Relaxed structures: P63mc ZnO(10-10) on I4/mmm Ba2ZrS4(001)

3 cells of ZnO(10-10) on 2 of Ba2ZrS4(001), with [0001] along [010]; the film is strained by +2.3% and −4.7% in the plane and +1.2% along its normal. The learned potential PET-MAD placed the film on the substrate, for up to three pairs of terminations. DFT then relaxed up to 6 Å on each side of the interface, with the rest of the substrate held and the rest of the film rigid, and the same atoms of each slab alone.

The interface (12 Ba, 48 O, 24 S, 48 Zn and 6 Zr atoms), relaxed in r2SCAN+rVV10:
138
Lattice="4.9585 0 0 0 9.917 0 0 0 57.6" pbc="T T F"
S 4.952 4.953 6.942
S 4.952 9.911 6.942
Ba 2.486 2.478 7.377
Ba 2.486 7.436 7.377
S 0.006 2.477 9.516
Zr 0.003 4.956 9.48
S 2.48 4.956 9.515
S 0.006 7.435 9.516
Zr 0.003 9.915 9.48
S 2.48 9.915 9.515
Ba 2.479 2.479 11.752
Ba 2.479 7.438 11.752
S 0 0 12.095
S 0 4.958 12.095
S 2.479 2.479 14.818
S 2.479 7.438 14.818
Ba 0 0 15.161
Ba 0 4.958 15.161
S 2.479 0 17.397
S 0 2.479 17.397
Zr 2.479 2.479 17.397
S 2.479 4.958 17.397
S 0 7.438 17.397
Zr 2.479 7.438 17.397
Ba 0 0 19.634
Ba 0 4.958 19.634
S 2.479 2.479 19.976
S 2.479 7.438 19.976
S 0 0 22.7
S 0 4.958 22.7
Ba 2.479 2.479 23.043
Ba 2.479 7.438 23.043
S 2.473 0.03 25.242
S 2.473 4.943 25.233
Zr 4.945 4.958 25.244
S 4.945 7.444 25.219
Zr 4.947 0.012 25.253
S 4.925 2.485 25.417
Ba 2.473 7.45 27.441
Ba 2.37 2.527 27.734
S 0.073 5.144 27.825
S 0.068 9.739 27.843
Zn 4.609 0.82 29.909
O 2.661 0.969 29.934
O 2.657 4.106 29.94
Zn 4.605 4.242 29.921
O 2.697 7.494 29.98
Zn 4.59 7.505 30.29
O 0.177 2.53 30.772
Zn 2.191 5.772 30.825
Zn 2.193 9.22 30.82
Zn 2.164 2.535 30.971
O 0.218 5.824 30.962
O 0.224 9.174 30.976
Zn 4.657 2.538 32.714
O 2.688 2.54 32.833
O 2.678 5.842 32.765
Zn 4.648 5.824 32.848
O 2.679 9.156 32.763
Zn 4.648 9.174 32.856
O 0.204 0.924 33.713
Zn 2.18 0.873 33.72
O 0.203 4.157 33.709
Zn 2.179 4.206 33.72
O 0.205 7.497 33.724
Zn 2.185 7.499 33.693
O 2.679 0.889 35.611
Zn 4.656 0.884 35.609
O 2.679 4.194 35.611
Zn 4.656 4.19 35.609
O 2.679 7.5 35.611
Zn 4.656 7.496 35.609
O 0.2 2.54 36.542
Zn 2.177 2.539 36.545
O 0.2 5.846 36.542
Zn 2.177 5.845 36.545
O 0.2 9.151 36.542
Zn 2.177 9.15 36.545
O 2.679 2.541 38.443
Zn 4.656 2.537 38.441
O 2.679 5.847 38.443
Zn 4.656 5.843 38.441
Zn 4.656 9.149 38.441
O 2.679 9.153 38.443
O 0.2 0.887 39.374
Zn 2.177 0.886 39.376
O 0.2 4.193 39.374
Zn 2.177 4.192 39.376
O 0.2 7.498 39.374
Zn 2.177 7.497 39.376
O 2.679 0.889 41.275
Zn 4.656 0.884 41.272
O 2.679 4.194 41.275
Zn 4.656 4.19 41.272
O 2.679 7.5 41.275
Zn 4.656 7.496 41.272
O 0.2 2.54 42.205
Zn 2.177 2.539 42.208
O 0.2 5.846 42.205
Zn 2.177 5.845 42.208
O 0.2 9.151 42.205
Zn 2.177 9.15 42.208
O 2.679 2.541 44.106
Zn 4.656 2.537 44.104
O 2.679 5.847 44.106
Zn 4.656 5.843 44.104
Zn 4.656 9.149 44.104
O 2.679 9.153 44.106
O 0.2 0.887 45.037
Zn 2.177 0.886 45.04
O 0.2 4.193 45.037
Zn 2.177 4.192 45.04
O 0.2 7.498 45.037
Zn 2.177 7.497 45.04
O 2.692 0.89 46.927
O 2.692 4.196 46.927
O 2.692 7.501 46.927
Zn 4.674 0.888 46.951
Zn 4.674 4.193 46.951
Zn 4.674 7.499 46.951
Zn 2.169 2.542 47.81
Zn 2.169 5.848 47.81
Zn 2.169 9.153 47.81
O 0.202 2.542 47.871
O 0.202 5.847 47.871
O 0.202 9.153 47.871
O 2.692 2.546 49.733
O 2.692 5.852 49.733
O 2.692 9.157 49.733
Zn 4.654 2.546 49.844
Zn 4.654 5.851 49.844
Zn 4.654 9.157 49.844
Zn 2.009 0.893 50.376
Zn 2.009 4.199 50.376
Zn 2.009 7.505 50.376
O 0.178 0.892 50.67
O 0.178 4.198 50.67
O 0.178 7.504 50.67

The strained slab of P63mc ZnO(10-10) alone (48 O and 48 Zn atoms), relaxed in r2SCAN+rVV10:
96
Lattice="4.9585 0 0 0 9.917 0 0 0 34.56" pbc="T T F"
O 2.661 0.897 6.936
O 2.663 4.202 6.935
O 2.661 7.508 6.936
Zn 4.492 0.897 7.23
Zn 4.493 4.203 7.229
Zn 4.492 7.508 7.229
Zn 2.179 2.55 7.76
Zn 2.179 5.855 7.76
Zn 2.179 9.161 7.761
O 0.217 2.55 7.873
O 0.217 5.855 7.873
O 0.216 9.161 7.873
O 2.686 2.546 9.732
O 2.686 5.851 9.732
O 2.686 9.157 9.732
Zn 4.651 2.546 9.795
Zn 4.651 5.851 9.795
Zn 4.651 9.157 9.795
O 0.216 0.893 10.678
Zn 2.198 0.892 10.653
O 0.216 4.199 10.678
Zn 2.198 4.198 10.653
O 0.215 7.505 10.679
Zn 2.198 7.503 10.653
O 2.683 0.893 12.567
Zn 4.66 0.888 12.565
O 2.683 4.198 12.567
Zn 4.66 4.194 12.565
O 2.683 7.504 12.567
Zn 4.66 7.5 12.565
O 0.203 2.544 13.498
Zn 2.181 2.543 13.5
O 0.203 5.85 13.498
Zn 2.181 5.848 13.5
O 0.203 9.155 13.498
Zn 2.181 9.154 13.5
O 2.683 2.545 15.399
Zn 4.66 2.541 15.396
Zn 4.66 5.847 15.396
O 2.683 5.851 15.399
O 2.683 9.157 15.399
Zn 4.66 9.153 15.396
O 0.203 0.891 16.329
Zn 2.181 0.89 16.332
O 0.203 4.197 16.329
Zn 2.181 4.196 16.332
O 0.203 7.503 16.329
Zn 2.181 7.501 16.332
O 2.683 0.893 18.23
Zn 4.66 0.888 18.228
O 2.683 4.198 18.23
Zn 4.66 4.194 18.228
O 2.683 7.504 18.23
Zn 4.66 7.5 18.228
O 0.203 2.544 19.161
Zn 2.181 2.543 19.164
O 0.203 5.85 19.161
Zn 2.181 5.848 19.164
O 0.203 9.155 19.161
Zn 2.181 9.154 19.164
O 2.683 2.545 21.062
Zn 4.66 2.541 21.06
Zn 4.66 5.847 21.06
O 2.683 5.851 21.062
O 2.683 9.157 21.062
Zn 4.66 9.153 21.06
O 0.203 0.891 21.993
Zn 2.181 0.89 21.995
O 0.203 4.197 21.993
Zn 2.181 4.196 21.995
O 0.203 7.503 21.993
Zn 2.181 7.501 21.995
O 2.696 0.894 23.882
Zn 4.678 0.892 23.907
O 2.696 4.2 23.882
Zn 4.678 4.197 23.907
O 2.696 7.505 23.882
Zn 4.678 7.503 23.907
O 0.206 2.546 24.827
Zn 2.172 2.546 24.766
O 0.206 5.851 24.827
Zn 2.172 5.852 24.766
O 0.206 9.157 24.827
Zn 2.172 9.158 24.766
O 2.696 2.55 26.688
O 2.696 5.856 26.688
O 2.696 9.161 26.688
Zn 4.658 2.55 26.8
Zn 4.658 5.855 26.8
Zn 4.658 9.161 26.8
Zn 2.013 0.897 27.332
Zn 2.013 4.203 27.332
Zn 2.013 7.508 27.332
O 0.182 0.896 27.625
O 0.182 4.202 27.625
O 0.182 7.508 27.625
